Relaxed point defects in NbTa3N4 (P-6m2)

Each is one defect in a periodic cell, named by the atoms that it adds and removes. Nearby atoms may have rearranged, and its site needn't be the most stable one. Unless it was free, the lattice is the bulk crystal's, which may come from another functional.

Cu in place of one Ta atom (CuN36Nb9Ta26), relaxed in r2SCAN:
72
Lattice="8.8227 5.0938 0 -8.8227 5.0938 0 2.9409 5.0938 8.6465" pbc="T T T"
Ta -1.44 2.527 0.001
Cu 1.456 2.555 0
Ta -5.875 5.118 0.001
Nb -2.93 5.087 0
Nb 2.914 5.081 0.001
Ta 5.873 5.084 0
Ta 4.406 7.643 0.006
Ta 1.474 7.653 0
N -4.428 4.224 1.438
N -1.437 4.225 1.432
N 4.42 4.225 1.433
N -2.933 6.816 1.431
N -0.005 6.799 1.432
N 2.946 6.822 1.439
N 5.871 6.793 1.44
N -1.494 9.321 1.432
N 1.492 9.341 1.433
N -0.083 1.672 1.493
N 1.451 4.33 1.492
N -5.795 6.741 1.488
Ta 1.466 2.55 2.796
Nb -2.935 5.089 2.886
Ta 0.004 5.097 2.88
Nb 2.935 5.103 2.883
Ta 5.874 5.086 2.886
Ta -4.403 7.634 2.879
Ta -1.476 7.644 2.879
Ta 4.406 7.643 2.902
Ta 7.351 7.636 2.884
Ta 1.476 7.651 2.886
Nb -0.01 10.19 2.879
Ta 2.952 10.182 2.883
N 1.449 4.224 4.303
N -5.888 6.797 4.303
N -2.942 6.815 4.324
N 0 6.792 4.323
N 2.948 6.821 4.343
N 5.874 6.795 4.344
N 8.832 6.82 4.303
N -4.394 9.329 4.323
N -1.491 9.328 4.323
N 1.492 9.328 4.322
N 4.392 9.317 4.344
N 7.372 9.325 4.325
Ta 1.466 12.738 5.745
Ta -0.006 5.084 5.761
Nb 2.93 5.095 5.763
Ta -1.476 7.643 5.768
Ta 1.47 7.636 5.766
Ta 7.363 7.634 5.764
Ta -4.409 7.651 5.76
Ta -2.931 10.183 5.768
Nb 0.007 10.185 5.76
Ta 2.945 10.191 5.762
Nb 5.875 10.195 5.767
Ta 4.407 7.643 5.85
N 5.969 6.742 7.159
N -0.009 6.793 7.214
N 2.858 6.766 7.154
N -4.39 9.341 7.214
N -1.487 9.32 7.216
N 1.504 9.319 7.215
N 7.361 9.319 7.214
N 10.27 9.319 7.207
N 4.392 9.424 7.154
N 0.01 11.91 7.208
N 2.934 11.894 7.207
N 5.885 11.915 7.214
Nb 2.938 5.124 8.645
Ta 2.974 10.172 8.645
Ta -1.488 12.716 8.645
Ta 1.466 12.738 8.641

Cu in place of one Nb atom (CuN36Nb8Ta27), relaxed in r2SCAN:
72
Lattice="8.8227 5.0938 0 -8.8227 5.0938 0 2.9409 5.0938 8.6465" pbc="T T T"
Cu 0 0 0
Ta -4.409 2.545 0
Ta 1.439 2.54 0.001
Ta 4.409 2.545 0
Ta 0 5.097 0
Nb 2.941 5.094 0.004
Ta 5.903 5.07 0.001
Ta 1.48 7.671 0.001
N -4.423 4.234 1.434
N -1.455 4.241 1.434
N 1.457 4.242 1.439
N 4.421 4.235 1.439
N -5.893 6.785 1.433
N -2.945 6.807 1.434
N 0 6.804 1.433
N 2.945 6.805 1.439
N 5.893 6.786 1.433
N 0 1.806 1.482
N -1.564 9.285 1.482
N 1.564 9.284 1.482
Nb 0 10.188 2.804
Ta 1.461 2.558 2.882
Nb -2.941 5.094 2.88
Ta 0.001 5.096 2.887
Nb 2.941 5.094 2.9
Ta 5.877 5.08 2.882
Ta -4.414 7.641 2.887
Ta -1.484 7.645 2.878
Ta 1.484 7.643 2.882
Ta 4.412 7.639 2.887
Ta 7.363 7.65 2.878
Ta 2.944 10.174 2.878
N -1.45 4.233 4.323
N 1.457 4.238 4.341
N -5.884 6.793 4.323
N -2.941 6.816 4.323
N 0.002 6.793 4.323
N 2.942 6.807 4.341
N 5.882 6.789 4.323
N 8.822 6.807 4.306
N -4.399 9.33 4.341
N -1.483 9.33 4.306
N 1.484 9.332 4.306
N 4.391 9.327 4.323
Nb 0 10.188 5.747
Ta -0.003 5.08 5.768
Nb 2.941 5.094 5.843
Ta -4.398 7.645 5.768
Ta -1.468 7.641 5.76
Ta 7.351 7.639 5.76
Ta 1.48 7.651 5.764
Ta 4.401 7.65 5.768
Ta -2.936 10.174 5.764
Ta 2.94 10.189 5.76
Nb 5.882 10.188 5.767
Ta 1.457 12.737 5.764
N 0.011 6.785 7.214
N 5.871 6.786 7.214
N 2.94 6.9 7.164
N -4.318 9.285 7.164
N -1.48 9.329 7.207
N 1.484 9.335 7.207
N 4.396 9.334 7.213
N 7.364 9.327 7.213
N 10.2 9.284 7.164
N -0.004 11.899 7.207
N 2.941 11.898 7.214
N 5.886 11.901 7.213
Ta 1.502 7.634 8.645
Ta -2.963 10.164 8.645
Nb 0 10.188 8.642
Ta 1.461 12.765 8.645

Cu in place of one N atom (CuN35Nb9Ta27), relaxed in r2SCAN:
72
Lattice="8.8227 5.0938 0 -8.8227 5.0938 0 2.9409 5.0938 8.6465" pbc="T T T"
Ta -4.411 2.559 0.001
Ta 1.473 2.553 0.003
Ta 4.409 2.559 0.002
Nb 2.982 5.099 0.001
Ta 5.893 5.084 0.006
Ta -1.474 7.609 0.006
Ta 1.488 7.648 0.001
Nb 0 10.179 0.003
N 0.003 1.71 1.442
N 1.522 4.249 1.444
N 4.447 4.238 1.443
N -4.493 4.256 1.441
Cu -1.492 4.43 1.443
N -5.893 6.801 1.442
N -2.988 6.821 1.443
N 0.054 6.792 1.443
N 2.96 6.826 1.442
N 5.895 6.78 1.442
N -1.488 9.306 1.443
N 1.48 9.327 1.441
Ta 1.473 2.552 2.883
Nb -3.081 5.123 2.943
Ta 0.138 5.101 2.944
Nb 2.982 5.098 2.888
Ta 5.891 5.083 2.881
Ta -1.474 7.609 2.88
Ta 1.488 7.647 2.882
Ta 7.37 7.617 2.923
Ta -4.414 7.654 2.885
Ta 4.412 7.654 2.88
Nb -0.001 10.179 2.88
Ta 2.906 10.187 2.884
N -2.943 6.836 4.346
N 0.007 6.804 4.342
N 2.952 6.813 4.327
N 5.882 6.786 4.332
N 8.833 6.807 4.333
N -4.381 9.327 4.325
N -1.49 9.317 4.313
N 1.485 9.324 4.319
N 2.938 11.887 4.329
N 1.494 4.218 4.358
N 4.356 9.311 4.352
N 7.385 9.322 4.365
Ta 0.007 5.083 5.779
Nb 2.951 5.09 5.772
Ta -4.403 7.642 5.767
Ta -1.475 7.641 5.76
Ta 1.479 7.647 5.76
Ta 4.411 7.634 5.764
Ta 7.363 7.649 5.77
Ta -2.942 10.18 5.758
Nb 0.001 10.182 5.754
Ta 2.938 10.176 5.76
Nb 5.892 10.184 5.77
Ta 1.474 12.734 5.773
N 0.001 6.787 7.2
N 2.952 6.806 7.198
N 5.878 6.791 7.201
N -4.395 9.324 7.205
N -1.529 9.311 7.172
N 1.496 9.321 7.166
N 4.432 9.312 7.179
N 7.386 9.328 7.212
N 10.281 9.317 7.219
N 0 11.928 7.186
N 2.949 11.899 7.19
N 5.892 11.91 7.204
Ta 1.489 7.618 8.608
Ta -2.976 10.187 8.642
Nb -0.14 10.215 8.585
Ta 3.078 10.196 8.592
